Relaxed structures: Ca3Au on amorphous ZrO2

The learned potential PET-MAD made the oxide and the electrode by melting and quenching. DFT then relaxed the atoms toward forces of 0.1 eV/Å.

A periodic stack of oxide and electrode (Au8Ca25O84Zr42), relaxed in r2SCAN:
159
Lattice="10.5 0 0 0 10.5 0 0 0 24.8649" pbc="T T T"
Zr 3.191 2.919 0.114
Zr 3.46 9.838 0.089
Zr 0.887 6.154 0.166
Zr 9.13 9.526 0.639
O 7.813 7.917 0.704
Zr 9.811 2.614 0.839
Zr 6.552 1.324 0.872
O 0.091 7.917 0.992
O 4.758 8.358 1.116
O 5.061 3.017 1.159
O 0.188 4.476 1.174
O 3.131 0.937 1.399
O 7.819 3.101 1.419
O 10.426 0.639 1.45
Zr 6.452 4.664 1.738
O 4.557 5.817 1.724
O 7.441 10.172 1.695
O 2.572 3.359 2.037
O 1.857 6.289 2.119
O 2.324 9.081 2.075
Zr 6.853 8.322 2.547
Zr 1.53 0.397 2.649
Zr 3.625 7.439 2.627
O 7.35 6.169 2.718
O 5.643 1.194 2.843
Zr 0.539 7.785 3.015
Zr 1.14 4.438 3.074
O 8.987 8.336 3.062
Zr 4.153 2.65 3.19
O 10.438 2.78 3.238
O 5.725 4.024 3.654
O 10.37 5.93 3.724
O 5.192 7.861 3.781
O 0.492 9.689 3.941
O 8.446 0.923 4.088
O 2.631 1.328 4.116
O 2.319 7.618 4.316
O 2.845 4.264 4.358
Zr 8.408 6.378 4.458
Zr 6.456 0.8 4.677
Zr 8.975 9.491 4.834
Zr 9.348 2.53 5.081
O 4.827 2.216 5.206
O 8.44 4.44 5.304
O 4.905 10.055 5.429
Zr 6.234 4.109 5.629
Zr 6.099 8.277 5.625
O 6.617 6.163 5.701
O 9.565 7.595 5.676
Zr 3.403 0.752 5.908
O 7.295 2.301 5.969
O 0.542 3.64 6.082
O 7.427 9.812 6.186
Zr 2.568 4.178 6.289
Zr 2.464 7.805 6.271
O 9.79 1.131 6.424
O 4.31 7.527 6.6
O 2.294 9.787 6.832
O 1.829 5.978 6.875
O 4.633 4.358 6.972
Ca 10.045 5.655 7.096
O 2.769 2.28 7.175
Ca 7.952 0.787 7.742
Ca 0.628 2.126 7.883
Ca 4.966 6.219 8.287
Ca 4.423 2.654 8.818
Au 7.657 7.2 8.852
Ca 2.277 9.855 9.083
Au 6.959 1.812 10.251
Ca 5.783 9.247 10.321
Au 3.241 7.394 10.423
Ca 7.87 4.663 10.509
Ca 1.518 4.828 10.721
Ca 9.498 8.24 10.855
Au 2.386 1.79 11.025
Ca 9.969 1.577 11.212
Au 7.762 10.467 12.202
Ca 2.327 9.297 12.526
Ca 5.247 1.874 12.69
Ca 4.537 5.833 12.717
Au 9.774 9.068 13.783
Ca 10.088 6.061 13.946
Ca 1.922 2.386 14.13
Ca 6.341 8.814 14.094
Ca 8.723 1.44 14.618
Au 3.921 0.047 14.699
Au 10.207 3.831 15.794
Ca 1.544 9.159 15.828
Ca 7.18 4.823 16.181
Ca 2.669 5.344 16.294
Ca 5.312 1.656 16.781
Ca 8.661 8.398 16.874
O 6.302 3.47 17.81
Ca 4.897 8.272 17.806
O 4.244 5.737 17.932
Ca 9.943 1.177 18.23
O 8.087 5.405 18.168
O 1.803 4.743 18.303
O 5.173 0.113 18.381
O 7.08 8.579 18.534
Zr 10.365 5.583 18.58
O 3.613 2.458 18.683
O 9.512 7.477 18.767
O 7.773 1.615 18.903
Zr 4.815 4.103 18.997
O 10.143 3.386 19.127
Zr 0.644 8.648 19.115
O 2.802 8.928 19.088
O 1.444 1.14 19.23
Zr 7.998 3.624 19.342
Zr 2.736 6.471 19.42
Zr 3.403 0.42 19.467
O 9.137 9.944 19.615
Zr 6.926 10.437 19.558
Zr 1.692 3.194 19.704
Zr 7.496 6.827 19.71
O 5.38 7.289 19.923
O 6.418 4.862 20.181
O 3.354 4.534 20.427
O 9.149 5.536 20.433
O 5.522 2.547 20.933
O 5.131 10.112 20.887
O 0.562 8.82 21.236
O 2.985 1.224 21.321
O 8.312 3.257 21.376
O 3.024 7.178 21.402
O 7.691 7.955 21.435
O 7.495 0.319 21.618
Zr 9.159 9.508 21.586
Zr 4.965 8.095 21.694
O 1.228 3.397 21.833
O 10.075 0.795 22.249
Zr 6 4.145 22.206
Zr 9.622 4.843 22.327
Zr 2.712 5 22.31
Zr 4.863 1.215 22.427
O 7.602 5.415 22.541
O 4.699 5.783 22.611
Zr 1.831 8.275 22.736
Zr 1.442 1.364 22.812
Zr 8.333 1.819 22.783
O 3.653 9.263 22.828
O 1.046 6.192 22.858
O 4.067 3.345 22.995
O 6.461 2.436 23.433
O 5.822 7.847 23.507
O 9.056 8.871 23.574
O 9.423 3.302 23.745
Zr 7.765 7.132 23.726
O 3.294 1.183 23.798
O 1.447 9.962 23.858
O 9.497 6.039 24.055
O 5.399 0.26 24.482
O 1.208 2.392 24.543
O 2.755 4.976 24.49
O 2.664 7.566 24.551
O 8.473 1.012 24.717
Zr 4.588 6.529 24.658
O 6.42 5.581 24.813

A periodic stack of oxide and electrode (Au8Ca25O84Zr42), relaxed in r2SCAN:
159
Lattice="10.5 0 0 0 10.5 0 0 0 25.203" pbc="T T T"
Zr 6.721 5.295 0.061
Zr 1.986 3.077 0.261
O 5.697 9.499 0.309
Zr 7.011 0.711 0.365
O 2.944 1.163 0.541
O 0.384 4.384 0.456
Zr 9.218 3.106 0.895
Zr 9.236 8.581 0.979
O 2.986 6.248 1.127
O 0.215 6.945 1.238
O 0.336 1.977 1.352
Zr 2.06 8.16 1.692
O 0.463 9.487 1.68
O 5.776 4.772 1.751
O 3.283 3.306 1.929
O 8.514 4.838 1.946
O 7.608 2.43 1.983
O 8.465 10.377 1.966
O 5.616 1.036 2.055
O 3.185 9.761 2.535
Zr 3.707 1.319 2.559
O 8.565 7.607 2.645
Zr 3.605 5.23 2.811
Zr 0.167 0.619 2.882
Zr 10.138 5.792 2.851
O 1.407 4.791 3.075
Zr 6.943 4.074 3.271
O 6.128 9.255 3.442
Zr 7.232 0.545 3.454
O 2.464 7.399 3.502
O 4.994 6.696 3.575
O 1.782 1.709 3.696
O 9.197 1.435 3.902
O 5.089 4.056 4.156
Zr 4.233 8.632 4.165
Zr 7.366 7.823 4.339
O 9.78 4.118 4.511
O 10.43 6.809 4.539
O 4.25 0.896 4.591
O 7.537 5.661 4.599
O 0.593 10.031 4.642
O 6.953 2.34 4.704
Zr 1.415 3.769 4.917
O 3.032 5.222 4.935
O 8.045 9.716 4.936
Zr 2.181 0.678 5.54
Zr 1.944 7.038 5.515
Zr 4.91 6 5.585
O 5.739 7.96 5.724
O 2.895 9.154 5.718
Zr 8.982 2.333 5.755
Zr 5.046 2.559 5.807
O 2.978 2.707 6.046
Zr 9.346 5.658 6.002
O 0.497 2.168 6.077
Zr 9.861 9.348 6.08
O 8.536 7.585 6.26
O 0.917 5.122 6.412
O 8.943 0.637 6.885
O 8.485 3.954 6.891
O 5.166 4.323 6.943
O 0.629 7.94 6.998
Ca 6.745 9.823 7.024
O 5.695 1.386 7.26
Ca 2.912 4.479 7.84
Ca 2.522 8.828 7.986
Ca 0.215 1.289 8.339
Ca 6.947 4.336 8.533
Ca 9.797 7.62 8.929
Ca 4.898 1.301 9.378
Au 2.29 2.697 10.335
Ca 5.12 7.697 10.466
Au 4.801 4.663 10.696
Ca 1.98 10.241 11.338
Au 6.895 2.755 11.393
Au 9.7 6.161 11.4
Ca 8.237 10.444 11.385
Ca 10.014 3.264 11.516
Ca 2.127 5.818 11.479
Ca 7.137 5.58 12.639
Ca 3.966 2.719 12.852
Au 2.976 8.161 13.278
Ca 10.389 8.019 13.597
Ca 5.506 9.679 13.746
Ca 7.461 2.441 14.338
Au 8.557 10.242 14.532
Ca 0.73 1.109 14.674
Ca 4.046 5.817 14.916
Au 2.586 3.209 15.463
Au 6.821 5.026 15.786
Ca 0.151 4.882 15.866
Ca 7.584 7.887 16.097
Ca 2.577 8.685 16.449
Ca 4.546 1.343 16.776
Ca 8.438 0.888 17.585
O 3.93 9.886 18.008
O 0.433 4.948 18.108
O 7.812 8.98 18.089
O 5.221 2.417 18.643
Ca 5.241 5.75 18.629
O 1.299 8.396 18.576
O 8.293 2.864 18.767
O 3.158 4.683 18.812
Zr 9.712 8.544 18.792
Zr 1.902 6.2 18.878
Zr 5.919 9.332 18.898
O 9.087 6.584 19.218
O 9.659 0.021 19.273
Zr 9.399 4.444 19.311
Zr 3.629 2.963 19.723
Zr 2.704 9.556 19.656
O 3.465 7.433 19.775
O 6.842 0.435 19.889
O 6.178 7.536 19.856
O 2.516 1.16 19.989
Zr 6.7 2.885 20.113
O 5.144 4.309 20.515
O 7.68 4.794 20.476
O 4.571 9.616 20.643
O 1.113 6.281 20.79
O 9.315 8.535 20.929
O 10.214 3.631 21.009
Zr 8.7 0.113 21.069
Zr 8.049 6.755 21.073
O 1.399 9.66 21.307
O 5.035 2.128 21.37
Zr 4.602 7.581 21.535
O 2.637 3.248 21.59
O 7.79 2.06 21.683
Zr 1.686 1.216 21.94
Zr 5.596 0.318 22.072
Zr 1.113 4.615 22.127
O 10.116 0.971 22.185
Zr 0.737 7.888 22.299
O 7.297 9.755 22.328
O 4.127 5.773 22.45
O 9.501 6.285 22.398
O 6.555 7.084 22.375
O 2.784 7.828 22.588
Zr 4.556 3.831 22.66
O 3.244 0.603 22.959
Zr 9.322 2.826 22.955
O 4.945 9.041 23.098
O 0.959 2.662 23.5
O 1.36 6.034 23.592
O 6.064 4.078 23.849
O 5.652 1.054 24.019
O 10.393 8.144 24.09
Zr 6.691 8.351 24.055
O 3.219 4.175 24.267
Zr 3.326 6.525 24.284
O 8.592 4.346 24.455
Zr 9.979 5.96 24.467
O 8.524 1.821 24.662
Zr 3.952 10.222 24.695
O 5.379 6.729 24.768
O 8.111 9.61 24.816
O 8.055 6.958 25.063
O 2.936 8.506 25.097

A periodic stack of oxide and electrode (Au8Ca25O84Zr42), relaxed in r2SCAN:
159
Lattice="10.5 0 0 0 10.5 0 0 0 25.0592" pbc="T T T"
O 3.051 2.424 0.05
Zr 4.139 4.323 0.134
Zr 4.62 0.931 0.172
O 5.876 5.524 0.171
O 9.453 3.656 0.275
Zr 7.769 9.689 0.289
Zr 7.713 2.377 0.367
O 5.633 2.818 0.526
O 1.886 8.307 0.526
O 2.992 5.872 0.89
O 1.06 1.155 0.979
O 8.851 0.828 1.14
O 9.716 8.948 1.114
O 8.242 6.088 1.347
Zr 6.171 7.027 1.464
O 6.234 0.649 1.616
O 3.459 10.475 1.564
O 1.201 3.595 1.709
O 0.411 6.125 1.776
O 4.629 8.265 1.901
O 7.628 3.349 2.173
O 7.289 8.66 2.165
Zr 2.725 1.906 2.26
O 3.837 3.849 2.315
Zr 9.613 4.104 2.412
Zr 2.404 8.851 2.447
Zr 10.291 0.215 2.526
Zr 9.427 7.427 2.519
Zr 2.168 5.188 2.656
Zr 5.654 2.647 2.82
Zr 5.402 9.787 2.966
O 10.089 2.315 3.335
O 6.07 6.321 3.293
O 1.712 0.306 3.433
O 0.493 8.602 3.419
O 2.696 6.893 3.64
O 4.482 1.088 3.713
O 8.852 5.575 3.652
O 0.652 4.687 4.151
O 3.741 9.183 4.212
O 7.093 1.85 4.378
O 2.545 2.591 4.429
O 9.347 10.368 4.354
O 5.279 3.695 4.628
O 6.509 9.351 4.678
Zr 6.808 7.148 4.871
O 8.925 7.691 4.875
Zr 2.948 0.437 5.082
Zr 0.55 2.739 5.155
Zr 7.731 0.238 5.426
Zr 9.718 5.725 5.458
Zr 3.121 7.441 5.516
Zr 0.029 9.052 5.602
Zr 7.033 3.432 5.773
O 9.284 3.623 5.91
O 7.396 5.561 6.018
O 0.832 6.976 5.962
O 5.14 7.403 5.951
O 0.824 0.893 6.107
Zr 3.666 3.532 6.052
O 2.18 9.219 6.223
O 3.378 5.584 6.52
O 3.762 1.47 6.688
O 1.645 3.592 6.685
O 7.438 1.698 6.924
O 9.02 9.792 6.872
O 5.492 3.685 7.145
Ca 5.499 5.93 7.676
Ca 9.504 1.506 7.906
Ca 1.573 5.4 7.951
Ca 2.209 0.325 8.188
Ca 5.593 1.773 8.302
Ca 8.611 8.62 8.858
Ca 8.457 4.797 10.341
Au 6.528 6.948 10.355
Au 0.076 10.412 10.357
Au 3.771 1.724 10.503
Ca 4.817 9.303 10.661
Ca 1.165 2.65 11.243
Ca 4.809 4.638 11.221
Ca 0.975 7.564 11.244
Ca 8.03 0.998 11.462
Au 7.096 3.323 13.027
Ca 7.835 7.784 12.99
Ca 4.315 1.739 13.395
Ca 0.843 10.343 13.698
Ca 3.951 7.572 13.777
Ca 9.839 4.587 13.857
Au 0.93 7.306 14.256
Au 1.569 2.685 14.529
Ca 7.306 0.742 15.159
Au 4.694 9.977 15.38
Ca 6.532 4.573 15.712
Ca 2.117 5.223 16.369
Ca 9.627 8.285 16.526
Au 9.341 5.42 16.619
Ca 3.14 1.593 16.852
Ca 10.099 2.497 16.925
Ca 2.504 8.723 16.915
Ca 6.067 7.999 17.241
O 6.248 4.61 17.916
O 1.703 6.823 17.934
O 3.475 4.755 18.353
O 2.53 10.436 18.447
O 4.729 1.817 18.482
O 4.21 8.181 18.574
O 10.287 8.778 18.693
Zr 7.815 5.388 18.993
O 6.551 9.629 18.965
Zr 4.691 10.305 18.989
O 0.447 2.018 19.066
Zr 4.936 3.684 19.18
Zr 3.187 6.611 19.307
Zr 0.721 10.46 19.445
Zr 0.172 6.727 19.452
O 9.593 4.898 19.85
O 6.838 7.025 19.798
Zr 8.29 8.725 19.769
O 1.974 7.9 20.436
Zr 0.317 3.436 20.507
O 6.578 4.115 20.513
O 1.612 5.197 20.503
O 9.396 10.383 20.654
O 4.377 5.822 20.849
O 4.35 0.081 20.981
O 9.596 7.555 21.035
O 4.138 3.008 21.05
O 1.694 0.016 21.198
O 6.957 1.268 21.58
O 9.441 2.718 21.65
Zr 6.003 6.93 21.61
O 7.296 8.793 21.828
O 1.744 2.943 22.01
Zr 3.017 1.325 22.055
Zr 2.928 4.75 22.11
Zr 6.096 3.044 22.175
O 4.677 8.346 22.202
Zr 2.545 8.616 22.226
Zr 8.949 0.936 22.339
Zr 5.845 10.162 22.522
O 7.531 6.164 22.615
Zr 9.102 7.803 22.938
O 2.702 6.648 22.995
O 4.832 1.479 23.145
O 4.629 4.314 23.21
O 0.787 8.26 23.276
O 2.704 10.345 23.573
O 0.092 1.328 23.664
O 7.386 3.592 23.69
O 9.255 9.684 23.718
O 7.458 0.866 23.986
O 1.915 4.522 24.047
O 9.892 6.188 23.998
Zr 7.999 5.434 24.501
O 5.685 9.706 24.494
Zr 1.386 6.575 24.625
O 7.606 7.749 24.607
Zr 0.9 2.817 24.781
Zr 0.731 9.932 24.782

A periodic stack of oxide and electrode (Au8Ca25O84Zr42), relaxed in r2SCAN:
159
Lattice="10.5 0 0 0 10.5 0 0 0 24.9782" pbc="T T T"
Zr 3.033 9.431 0.046
O 5.745 3.858 0.145
O 1.821 6.021 0.076
Zr 10.355 7.222 0.054
Zr 6.832 8.64 0.136
Zr 7.358 5.282 0.201
O 8.328 3.045 0.326
O 7.649 0.037 0.361
Zr 6.568 1.914 0.432
Zr 3.806 5.803 0.598
O 10.106 1.306 1.177
O 8.12 7.224 1.21
O 3.434 7.807 1.231
O 2.306 0.225 1.356
O 0.239 3.799 1.423
O 10.158 9.11 1.519
O 4.971 1.441 1.687
O 3.029 4.154 1.838
O 5.812 8.989 1.944
O 0.12 6.602 2.068
O 7.738 4.601 2.204
O 5.131 5.997 2.211
O 7.375 1.753 2.424
Zr 9.053 2.889 2.384
Zr 0.731 0.143 2.623
Zr 1.249 5.036 2.688
Zr 3.638 2.385 2.829
Zr 6.331 0.081 3.092
Zr 9.245 7.821 3.052
Zr 4.32 7.804 3.209
O 8.138 9.552 3.483
Zr 6.367 5.167 3.554
O 1.959 1.559 3.715
O 2.633 6.498 3.689
O 9.895 1.454 3.797
O 10.078 4.089 3.872
O 4.855 3.699 4.007
O 7.719 6.717 4.135
O 4.763 1.123 4.239
O 0.146 9.295 4.223
O 2.097 4.052 4.422
O 5.582 9.077 4.437
O 10.294 6.744 4.7
O 5.178 6.405 4.908
O 7.413 3.972 4.95
Zr 1.724 7.933 5.045
O 7.283 1.043 5.072
Zr 0.672 2.654 5.09
Zr 8.98 10.48 5.182
Zr 3.565 5.075 5.418
Zr 9.016 5.321 5.421
Zr 5.899 2.487 5.536
Zr 4.135 10.002 5.604
Zr 6.662 7.719 5.878
O 10.239 1.168 6.407
O 7.986 9.178 6.385
O 2.352 9.344 6.445
O 10.196 4.072 6.533
O 2.464 6.401 6.517
O 4.916 4.018 6.681
O 4.971 1.097 6.833
O 7.683 6.173 6.761
O 5.203 8.732 6.95
Ca 1.181 0.119 7.898
Ca 1.258 5.011 7.926
Ca 6.597 10.348 7.966
Ca 9.259 2.594 8.05
Ca 3.489 7.844 8.142
Ca 4.066 2.557 8.287
Ca 6.479 5.002 8.302
Au 6.891 2.165 9.878
Au 2.147 9.3 10.433
Ca 0.03 7.284 10.549
Ca 9.466 0.34 11.037
Ca 6.946 7.901 11.142
Ca 4.625 0.364 11.265
Ca 1.593 3.091 11.683
Ca 8.414 3.909 11.786
Ca 3.581 6.831 11.964
Au 9.383 8.444 13.123
Ca 1.713 9.957 13.348
Ca 4.961 3.584 13.532
Au 5.239 8.881 13.453
Ca 7.298 0.446 13.873
Au 10.152 1.763 13.905
Ca 0.51 6.146 14.316
Au 4.069 0.893 14.418
Ca 7.179 6.919 14.542
Au 3.296 5.522 14.915
Ca 1.937 2.676 15.949
Ca 9.892 9.673 16.088
Au 6.943 9.421 16.295
Ca 8.93 2.948 16.459
Ca 3.955 8.217 16.608
Ca 5.26 1.558 17.06
Ca 5.254 5.134 17.165
O 7.464 2.121 17.952
O 0.267 2.907 18.131
O 0.163 9.85 18.191
O 7.226 5.354 18.448
O 5.079 7.088 18.395
O 2.796 1.348 18.596
O 5.404 0.082 18.742
O 5.062 3.369 18.65
O 2.756 8.373 18.709
O 0.113 6.402 18.863
Zr 7.43 0.303 19.131
Zr 0.615 1.113 19.274
Zr 7.067 3.505 19.395
O 2.62 4.851 19.371
Zr 0.663 8.263 19.392
Zr 0.353 4.535 19.538
Zr 6.849 6.984 19.511
O 7.775 8.788 19.701
Zr 3.665 10.094 19.674
Zr 3.448 2.944 19.84
Zr 3.557 6.639 19.895
O 9.303 0.971 20.119
O 8.911 4.103 20.27
O 1.67 10.096 20.485
O 1.461 2.46 20.669
O 5.444 6.266 20.846
O 1.918 7.321 20.941
O 3.989 1.178 21.043
O 10.188 8.72 21.143
O 6.854 0.145 21.222
O 4.383 8.886 21.167
O 6.384 3.184 21.262
O 8.101 6.826 21.335
O 0.551 5.005 21.455
Zr 8.107 1.877 21.725
O 3.579 3.711 21.72
Zr 8.25 9 21.824
Zr 9.124 5.352 22.279
Zr 1.509 8.815 22.293
Zr 5.113 0.158 22.595
Zr 2.332 1.989 22.644
Zr 4.965 7.159 22.655
O 8.942 0.217 22.79
O 9.257 3.277 22.775
Zr 2.073 5.7 22.773
O 6.424 8.725 22.923
Zr 5.32 3.642 22.955
O 0.335 6.915 23.034
O 2.813 10.368 23.037
O 7.068 4.992 23.153
O 6.572 1.712 23.348
O 3.064 7.747 23.35
O 4.152 1.995 23.572
O 1.615 3.708 23.584
O 4.11 5.35 23.564
O 0.619 1.33 23.741
O 8.807 8.458 24.04
O 0.92 9.065 24.328
O 9.327 5.435 24.431
Zr 10.386 3.074 24.485
O 4.951 9.881 24.518
O 5.796 6.826 24.721
Zr 9.709 10.365 24.655

A periodic stack of oxide and electrode (Au8Ca25O84Zr42), relaxed in r2SCAN:
159
Lattice="10.5 0 0 0 10.5 0 0 0 24.7973" pbc="T T T"
Zr 9.087 0.043 0.233
Zr 1.576 7.871 0.184
O 10.015 8.432 0.237
Zr 1.505 2.443 0.368
Zr 9.136 6.568 0.514
Zr 7.28 2.842 0.591
O 2.777 4.023 0.723
O 0.551 6.205 1.097
O 3.185 6.514 1.1
O 0.345 0.812 1.249
O 8.087 4.768 1.23
O 5.254 9.721 1.187
O 5.715 7.067 1.276
O 2.948 1.311 1.414
O 5.394 4.338 1.482
O 5.576 1.78 1.6
O 2.405 9.095 1.575
O 8.28 9.558 1.897
O 0.588 3.498 2.007
Zr 1.93 5.192 2.196
Zr 4.14 8.098 2.311
O 8.055 2.223 2.514
Zr 6.697 5.676 2.464
O 8.343 7.001 2.463
Zr 6.85 0.336 2.558
Zr 1.708 0.264 2.73
Zr 4.826 2.963 3.061
Zr 9.715 2.955 3.464
O 2.5 6.874 3.536
O 0.394 9.192 3.502
O 3.284 4.318 3.583
Zr 8.983 8.577 3.617
O 5.189 6.734 3.75
O 5.444 9.303 3.763
O 3.311 1.753 3.915
O 6.165 4.23 3.921
O 2.868 9.648 4.086
O 0.719 1.583 4.241
O 5.862 1.453 4.294
O 8.093 10.358 4.281
O 8.801 4.617 4.363
Zr 1.692 8.127 4.935
Zr 4.282 0.282 5.013
O 10.361 7.16 5.137
Zr 2.248 3.143 5.218
Zr 3.877 5.699 5.177
O 7.846 7.936 5.27
Zr 5.888 7.978 5.348
O 8.94 2.184 5.381
Zr 10.372 5.202 5.716
O 1.922 5.351 5.747
Zr 7.182 4.369 5.76
Zr 7.377 0.944 5.897
O 3.634 7.723 5.869
O 3.981 3.832 6.092
O 5.879 5.936 6.109
Zr 0.014 1.078 6.265
O 0.842 9.649 6.316
O 5.819 9.944 6.374
O 3.272 1.062 6.563
O 6.599 2.68 6.711
O 0.786 3.047 6.667
O 8.645 5.048 6.955
Ca 9.358 8.345 7.019
O 8.832 0.199 7.163
Ca 4.631 2.556 7.871
Ca 2.409 9.972 7.986
Ca 5.914 9.217 8.679
Ca 0.969 3.548 8.927
Ca 8.037 5.317 9.069
Ca 9.146 0.431 9.533
Au 8.258 8.096 10.024
Au 1.531 1.056 10.283
Ca 0.519 7.156 10.266
Au 5.435 0.996 10.425
Ca 4.596 6.099 10.823
Au 9.764 4.555 11.338
Ca 3.24 9.603 11.622
Ca 3.634 2.585 12.158
Ca 7.162 2.828 12.243
Ca 6.9 9.716 12.259
Ca 0.221 2.12 12.768
Ca 7.868 6.177 13.058
Ca 1.683 5.396 13.278
Au 5.08 4.876 13.52
Ca 10.355 8.872 13.648
Au 8.68 0.739 14.369
Ca 4.647 7.584 14.68
Au 7.566 8.637 14.851
Au 1.686 3.22 15.387
Ca 2.392 0.42 15.555
Ca 9.219 3.096 16.036
Ca 6.276 0.526 16.154
Ca 4.353 4.015 16.371
Ca 1.119 6.147 16.796
Ca 7.824 6.974 17.113
Ca 9.756 10.031 17.534
O 1.631 0.237 17.718
O 9.781 6.323 18.136
O 6.201 1.355 18.163
Zr 1.58 2.358 18.236
O 10.004 2.517 18.448
O 2.326 7.259 18.357
O 7.964 4.012 18.494
O 1.414 4.471 18.592
O 4.352 4.733 18.691
O 6.237 6.756 18.691
O 8.23 8.637 18.741
Zr 2.383 9.18 18.915
O 4.403 9.648 18.88
Zr 7.958 1.987 19.11
Zr 9.911 4.604 19.328
Zr 6.273 4.851 19.435
O 0.379 9.175 19.55
O 3.005 1.944 19.598
Zr 4.905 1.069 19.715
Zr 2.837 5.703 19.684
Zr 9.485 7.603 19.847
Zr 5.712 8.253 19.91
O 6.218 2.801 20.169
O 8.443 5.846 20.48
O 0.686 6.274 20.547
O 4.021 7.262 20.592
O 6.236 10.203 20.619
O 8.57 1.111 20.847
O 2.571 9.49 20.938
O 10.235 3.813 21.103
O 2.439 4.426 21.207
O 5.921 5.15 21.328
O 0.926 1.387 21.457
O 6.892 7.901 21.552
O 9.46 8.611 21.632
O 4.487 1.703 21.658
Zr 0.647 9.901 21.67
Zr 2.632 2.481 21.898
Zr 7.838 9.824 21.91
Zr 5.829 3.203 22.314
O 7.91 3.511 22.301
Zr 9.562 2.334 22.424
Zr 0.798 5.268 22.357
Zr 7.552 5.83 22.498
Zr 3.351 8.226 22.562
O 9.653 0.243 22.972
O 4.003 3.855 23.113
O 0.906 3.322 23.337
O 9.542 5.686 23.344
O 2.085 6.535 23.292
O 1.563 9.103 23.279
O 4.828 6.947 23.433
O 4.564 9.64 23.396
O 2.756 1.475 23.736
O 7.372 9.794 23.833
O 5.981 1.907 23.927
O 6.355 4.648 23.869
O 7.561 7.101 24.108
O 8.993 2.168 24.478
Zr 5.923 8.362 24.459
Zr 4.398 5.199 24.559
Zr 4.457 0.789 24.73

A periodic stack of oxide and electrode (Au8Ca25O84Zr42), relaxed in r2SCAN:
159
Lattice="10.5 0 0 0 10.5 0 0 0 24.1503" pbc="T T T"
Zr 6.375 8.161 0.154
Zr 7.677 1.733 0.314
Zr 3.908 10.181 0.317
Zr 3.741 3.009 0.41
O 0.048 4.982 0.421
Zr 9.5 6.506 1.002
O 1.835 2.419 1.141
O 7.505 3.822 1.065
O 5.789 6.404 1.13
O 6.603 10.455 1.063
O 9.728 2.415 1.342
O 2.107 9.961 1.259
O 7.951 8.144 1.531
O 4.745 8.703 1.462
O 4.278 1.294 1.623
O 4.155 4.434 1.792
O 2.479 7.209 1.76
O 10.355 10.308 1.937
O 10.396 7.629 2.446
Zr 8.378 9.857 2.403
Zr 4.232 6.849 2.464
O 7.728 1.451 2.571
Zr 0.92 1.526 2.651
Zr 8.559 3.448 2.831
O 8.88 5.537 2.817
Zr 1.624 8.646 2.844
Zr 5.672 0.821 3.03
O 5.819 2.732 3.75
O 10.351 2.84 3.738
O 2.529 2.55 3.782
Zr 3.971 4.01 3.797
O 6.739 9.771 3.807
O 3.518 8.263 3.946
O 2.776 5.566 4.08
O 5.344 5.797 4.083
O 1.567 10.492 4.081
Zr 9.449 6.973 4.208
O 9.199 9.275 4.265
O 4.386 0.448 4.79
O 0.819 7.867 4.76
O 8.215 3.532 4.893
O 10.362 5.579 5.313
O 7.76 7.281 5.295
Zr 2.816 1.659 5.604
Zr 6.518 2.814 5.731
O 4.307 3.167 5.728
Zr 10.359 3.507 5.729
Zr 7.667 9.509 5.673
Zr 1.877 6.309 5.759
Zr 3.917 9.091 5.763
Zr 5.926 6.49 5.851
Zr 0.732 9.683 5.891
O 7.412 1.003 6.115
O 0.685 1.572 6.151
O 1.682 4.233 6.512
O 5.851 8.629 6.452
O 3.907 6.648 6.555
O 6.344 4.687 6.699
O 2.604 10.415 6.702
O 9.407 9.576 6.895
O 9.403 3.464 7.492
Ca 4.045 4.341 7.616
Ca 9.039 1.216 7.908
Ca 7.737 4.691 8.497
Ca 0.706 4.214 8.733
Ca 9.802 8.27 8.788
Ca 2.235 0.542 8.88
Ca 2.841 7.37 8.935
Ca 6.187 8.508 8.966
Ca 5.623 1.581 9.957
Au 3.076 3.228 10.215
Au 8.172 10.239 10.475
Au 4.029 9.623 10.622
Au 0.545 1.897 10.993
Ca 5.063 4.936 11.738
Ca 8.506 6.521 11.947
Ca 8.434 2.578 12
Ca 1.246 4.578 12.269
Ca 3.037 1.334 12.723
Ca 6.235 9.727 12.746
Ca 10.289 9.889 12.697
Ca 2.944 7.979 12.774
Au 5.762 2.265 13.153
Au 7.054 4.67 13.98
Au 0.388 7.073 13.984
Au 5.384 6.94 14.202
Ca 9.576 4.271 15.27
Ca 8.232 7.467 15.434
Ca 2.785 5.631 15.742
Ca 4.318 9.097 15.905
Ca 5.769 1.855 16.196
Ca 1.877 1.823 16.492
O 10.357 2.921 16.826
Ca 0.794 8.69 16.758
Ca 6.027 5.723 16.937
O 9.198 5.813 17.084
O 5.549 10.324 17.307
O 1.453 6.544 17.494
O 7.405 7.98 17.515
O 5.597 3.567 17.565
O 4.022 5.671 17.846
O 0.709 0.253 17.913
O 7.625 1.606 17.897
O 3.107 8.814 17.852
O 3.633 1.741 18.021
Zr 0.48 4.757 18.126
Zr 7.353 9.945 18.238
Zr 9.79 1.666 18.315
Zr 3.751 3.633 18.731
Zr 8.645 6.855 18.802
O 9.932 8.44 18.775
Zr 7.123 3.336 18.914
Zr 2.866 7.001 18.894
Zr 4.192 10.369 18.949
O 7.075 5.461 19.004
O 9.299 3.722 19.209
O 1.934 4.974 19.554
Zr 0.653 9.683 19.871
O 5.462 3.835 20.14
O 2.431 0.17 20.192
O 7.901 10.289 20.229
O 10.281 1.145 20.258
O 4.474 8.658 20.317
O 1.845 8.021 20.433
O 7.223 7.625 20.513
O 5.059 0.86 20.642
O 3.923 6.13 20.617
O 7.651 2.481 20.712
O 3.156 2.947 20.701
Zr 5.962 5.975 20.833
O 9.3 6.141 20.793
Zr 9.037 4.116 21.249
Zr 6.182 9.634 21.191
Zr 2.425 4.78 21.651
O 10.089 9.414 21.676
Zr 8.899 0.763 21.788
Zr 2.517 1.353 21.791
Zr 5.723 2.507 21.849
O 0.423 4.174 21.866
O 7.098 4.652 21.997
Zr 3.393 7.944 21.985
Zr 8.942 7.676 22.134
O 6.904 0.946 22.574
O 5.556 6.783 22.676
O 7.523 8.913 22.723
O 0.767 1.173 22.838
O 2.48 6.399 22.78
O 9.004 2.711 22.877
O 2.422 9.64 22.902
O 4.635 4.139 22.958
O 4.929 9.188 22.984
O 4.086 1.396 23.135
O 2.304 3.293 23.101
O 8.053 6.447 23.659
O 10.261 7.95 23.79
O 9.1 0.233 23.852
Zr 0.346 3.167 23.873
Zr 6.337 4.945 23.942
Zr 0.466 9.873 23.937
